Relaxed structures: Pmc21 InGaN2(100) [wurtzite (11-20)] on P4mm BaTiO3(100)

1 cell of InGaN2(100) on 2 of BaTiO3(100), with [001] along [011]; the film is strained by +4.1% and −3.2% in the plane and +0.2% along its normal. The learned potential PET-MAD placed the film on the substrate, for up to three pairs of terminations. DFT then relaxed up to 6 Å on each side of the interface, with the rest of the substrate held and the rest of the film rigid, and the same atoms of each slab alone.

The strained slab of Pmc21 InGaN2(100) [wurtzite (11-20)] alone (14 Ga, 14 In and 28 N atoms), relaxed in r2SCAN+rVV10:
56
Lattice="3.9762 4.0379 0 -3.9762 4.0379 0 0 0 35.84" pbc="T T F"
In -3.154 4.071 7.137
In 0.071 4.846 7.141
N -1.842 5.669 7.06
N 1.639 6.191 7.052
N 0.147 3.331 8.649
N 3.292 4.171 8.649
Ga -1.303 1.98 8.67
Ga 1.975 2.683 8.671
In -3.325 4.068 10.358
In 0.061 4.667 10.36
N -1.832 5.688 10.376
N 1.644 6.193 10.373
Ga -1.297 1.978 12.029
Ga 1.98 2.698 12.029
N 0.146 3.337 12.029
N 3.304 4.172 12.029
In -3.323 4.068 13.703
In 0.054 4.666 13.704
N -1.834 5.688 13.703
N 1.639 6.196 13.703
Ga -1.297 1.978 15.377
Ga 1.98 2.698 15.377
N 0.146 3.337 15.378
N 3.304 4.172 15.377
In -3.323 4.068 17.051
In 0.054 4.666 17.052
N -1.834 5.688 17.051
N 1.639 6.196 17.051
Ga -1.297 1.978 18.726
Ga 1.98 2.698 18.726
N 0.146 3.337 18.726
N 3.304 4.172 18.725
In -3.323 4.068 20.399
In 0.054 4.666 20.4
N -1.834 5.688 20.399
N 1.639 6.196 20.399
Ga -1.297 1.978 22.074
Ga 1.98 2.698 22.074
N 0.146 3.337 22.074
N 3.304 4.172 22.074
In -3.323 4.068 23.748
In 0.054 4.666 23.749
N -1.834 5.688 23.748
N 1.639 6.196 23.748
Ga -1.285 1.973 25.388
Ga 1.971 2.711 25.389
N 0.136 3.352 25.436
N 3.319 4.166 25.434
N -1.855 5.673 27.063
N 1.622 6.171 27.06
In -3.317 4.021 27.162
In 0.012 4.674 27.166
Ga -1.078 1.887 28.488
Ga 1.886 2.921 28.49
N 0.092 3.281 28.796
N 3.251 4.127 28.791

The interface (10 Ba, 14 Ga, 14 In, 28 N, 30 O and 10 Ti atoms), relaxed in r2SCAN+rVV10:
106
Lattice="3.9762 4.0379 0 -3.9762 4.0379 0 0 0 56" pbc="T T F"
Ba 0.01 0.02 7.349
Ba 0.01 4.058 7.349
O -1.995 6.006 7.304
O 1.981 6.006 7.304
O -0.008 1.98 9.214
Ti -1.972 2.074 9.197
Ti 2.004 2.074 9.197
O -1.99 3.969 9.207
O 1.986 3.969 9.207
O -0.008 6.018 9.214
O -1.99 6.01 11.244
O 1.986 6.01 11.244
Ba 0.004 0.014 11.254
Ba 0.004 4.052 11.254
O 0 1.974 13.214
Ti -1.988 2.087 13.214
Ti 1.988 2.087 13.214
O -1.988 3.953 13.214
O 1.988 3.953 13.214
O 0 6.012 13.214
Ba 0 0.013 15.203
Ba 0 4.051 15.203
O -1.988 6.012 15.203
O 1.988 6.012 15.203
O 0 1.974 17.191
Ti -1.988 2.087 17.191
Ti 1.988 2.087 17.191
O -1.988 3.953 17.191
O 1.988 3.953 17.191
O 0 6.012 17.191
Ba 0 0.013 19.179
Ba 0 4.051 19.179
O -1.988 6.012 19.179
O 1.988 6.012 19.179
O -1.994 3.962 21.122
O -0.031 6.024 21.119
O -0.05 1.984 21.206
Ti -1.946 2.123 21.172
O 1.979 3.939 21.202
Ti -1.906 6.12 21.174
Ba 0.028 0.073 23.119
Ba 0.068 4.06 23.123
O -1.909 5.879 23.164
O 1.818 6.116 23.174
O -0.136 2.203 24.913
O 2.189 3.868 24.921
Ti -1.919 2.134 25.187
Ti -1.882 6.139 25.18
O -2.577 3.905 25.582
O -0.1 5.442 25.573
Ga 0.219 0.796 26.995
N 1.364 2.364 27.003
Ga 0.803 4.237 26.984
N 2.341 5.413 26.996
In -1.73 2.817 28.564
N -3.622 3.796 28.631
N -0.227 4.381 28.624
In -1.175 6.293 28.567
Ga 0.165 0.857 30.267
N 1.476 2.339 30.255
Ga 0.86 4.185 30.265
N 2.308 5.528 30.253
In -1.765 2.826 31.926
N -3.653 3.848 31.925
N -0.18 4.355 31.925
In -1.166 6.266 31.925
Ga 0.161 0.857 33.6
N 1.485 2.331 33.6
Ga 0.86 4.176 33.6
N 2.303 5.534 33.6
In -1.765 2.826 35.275
N -3.653 3.848 35.274
N -0.18 4.355 35.274
In -1.166 6.266 35.274
Ga 0.161 0.857 36.948
N 1.485 2.331 36.948
Ga 0.86 4.176 36.948
N 2.303 5.534 36.949
In -1.765 2.826 38.623
N -3.653 3.848 38.622
N -0.18 4.355 38.622
In -1.166 6.266 38.622
Ga 0.161 0.857 40.296
N 1.485 2.331 40.296
Ga 0.86 4.176 40.297
N 2.303 5.534 40.297
In -1.765 2.826 41.971
N -3.653 3.848 41.97
N -0.18 4.355 41.97
In -1.166 6.266 41.97
Ga 0.161 0.857 43.645
N 1.485 2.331 43.645
Ga 0.86 4.176 43.645
N 2.303 5.534 43.645
In -1.759 2.831 45.307
N -3.652 3.852 45.307
N -0.169 4.352 45.31
In -1.164 6.262 45.307
Ga 0.154 0.846 47.009
N 1.478 2.327 47.021
Ga 0.86 4.174 47.009
N 2.303 5.534 47.022
In -1.759 3.024 48.514
In -0.981 6.256 48.515
N -3.675 3.832 48.624
N -0.175 4.338 48.629

The strained slab of Pmc21 InGaN2(100) [wurtzite (11-20)] alone (14 Ga, 14 In and 28 N atoms), relaxed in r2SCAN+rVV10:
56
Lattice="3.9762 4.0379 0 -3.9762 4.0379 0 0 0 35.84" pbc="T T F"
N 2.179 5.667 7.047
N 1.358 2.481 7.054
Ga -0.005 1.273 7.357
Ga 1.006 4.277 7.358
In -1.884 3.02 8.676
In -1.236 6.408 8.68
N -3.754 4.013 8.782
N -0.282 4.515 8.785
N 1.417 2.505 10.408
N 2.21 5.731 10.406
Ga 0.068 1.052 10.451
Ga 0.79 4.351 10.451
In -1.849 3.004 12.093
N -3.737 4.027 12.092
N -0.264 4.534 12.092
In -1.25 6.444 12.092
Ga 0.077 1.036 13.767
N 1.401 2.51 13.767
Ga 0.776 4.354 13.767
N 2.219 5.713 13.767
In -1.849 3.004 15.441
N -3.737 4.027 15.441
N -0.264 4.534 15.441
In -1.25 6.444 15.441
Ga 0.077 1.036 17.115
N 1.401 2.51 17.115
Ga 0.776 4.354 17.115
N 2.219 5.713 17.116
In -1.849 3.004 18.79
N -3.737 4.027 18.789
N -0.264 4.534 18.789
In -1.25 6.444 18.789
Ga 0.077 1.036 20.463
N 1.401 2.51 20.463
Ga 0.776 4.354 20.464
N 2.219 5.713 20.464
In -1.849 3.004 22.138
N -3.737 4.027 22.137
N -0.264 4.534 22.137
In -1.25 6.444 22.137
Ga 0.077 1.036 23.812
N 1.401 2.51 23.811
Ga 0.776 4.354 23.812
N 2.219 5.713 23.812
In -1.843 3.009 25.474
N -3.736 4.031 25.474
N -0.253 4.531 25.477
In -1.248 6.441 25.474
Ga 0.07 1.024 27.176
N 1.395 2.506 27.188
Ga 0.776 4.353 27.176
N 2.219 5.713 27.189
In -1.843 3.203 28.681
In -1.064 6.435 28.682
N -3.759 4.011 28.791
N -0.259 4.517 28.796

The interface (10 Ba, 14 Ga, 14 In, 28 N, 30 O and 10 Ti atoms), relaxed in r2SCAN+rVV10:
106
Lattice="3.9762 4.0379 0 -3.9762 4.0379 0 0 0 56" pbc="T T F"
O 0.096 1.929 7.026
O -1.941 3.887 7.048
O 2.035 3.887 7.048
O 0.096 5.967 7.026
Ti -2.064 2.096 7.158
Ti 1.912 2.096 7.158
Ba -0.019 4.047 8.959
Ba 3.957 4.047 8.959
O -1.966 6.004 9.039
O 2.011 6.004 9.039
O 0.048 1.962 11.026
Ti -2.057 2.101 11.044
Ti 1.919 2.101 11.044
O -1.969 3.935 11.028
O 2.007 3.935 11.028
O 0.048 6 11.026
Ba 0 0.013 13.012
Ba 0 4.051 13.012
O -1.988 6.012 13.012
O 1.988 6.012 13.012
O 0 1.974 15
Ti -1.988 2.087 15
Ti 1.988 2.087 15
O -1.988 3.953 15
O 1.988 3.953 15
O 0 6.012 15
Ba 0 0.013 16.988
Ba 0 4.051 16.988
O -1.988 6.012 16.988
O 1.988 6.012 16.988
O 0 1.974 18.976
Ti -1.988 2.087 18.976
Ti 1.988 2.087 18.976
O -1.988 3.953 18.976
O 1.988 3.953 18.976
O 0 6.012 18.976
Ba -0.001 0.011 20.947
Ba -0.006 4.054 20.946
O -1.989 6.014 20.96
O 1.994 6.005 20.957
O 0.018 1.984 22.944
O -1.967 3.949 22.935
O 1.996 3.959 22.946
O 0.017 6.034 22.935
Ti -2.006 2.081 22.962
Ti 1.955 2.1 22.965
Ba -3.941 4.012 24.831
Ba -0.035 4.084 24.837
O -2.007 6.009 24.947
O 1.975 5.998 24.942
In -1.604 1.807 27.22
In 1.791 2.405 27.221
N -0.127 3.309 27.332
N 3.259 3.917 27.328
N -2.137 5.04 28.827
N 0.974 5.913 28.827
Ga -3.627 3.727 28.899
Ga -0.304 4.388 28.899
In -1.653 1.769 30.527
In 1.747 2.353 30.529
N -0.144 3.371 30.584
N 3.311 3.896 30.582
Ga -3.586 3.718 32.218
Ga -0.309 4.438 32.218
N -2.144 5.077 32.218
N 1.015 5.912 32.218
In -1.636 1.77 33.892
In 1.741 2.368 33.893
N -0.147 3.39 33.892
N 3.326 3.898 33.892
Ga -3.586 3.718 35.566
Ga -0.309 4.438 35.566
N -2.144 5.077 35.567
N 1.015 5.912 35.566
In -1.636 1.77 37.24
In 1.741 2.368 37.241
N -0.147 3.39 37.24
N 3.326 3.898 37.24
Ga -3.586 3.718 38.915
Ga -0.309 4.438 38.914
N -2.144 5.077 38.915
N 1.015 5.912 38.914
In -1.636 1.77 40.588
In 1.741 2.368 40.589
N -0.147 3.39 40.588
N 3.326 3.898 40.588
Ga -3.586 3.718 42.263
Ga -0.309 4.438 42.263
N -2.144 5.077 42.263
N 1.015 5.912 42.263
In -1.636 1.77 43.937
In 1.741 2.368 43.938
N -0.147 3.39 43.937
N 3.326 3.898 43.937
Ga -3.574 3.713 45.577
Ga -0.318 4.451 45.578
N -2.153 5.093 45.625
N 1.03 5.906 45.623
N 3.309 3.873 47.249
N -0.168 3.375 47.252
In -1.63 1.724 47.351
In 1.699 2.376 47.355
Ga -3.368 3.627 48.677
Ga -0.403 4.661 48.679
N -2.197 5.021 48.985
N 0.961 5.867 48.98
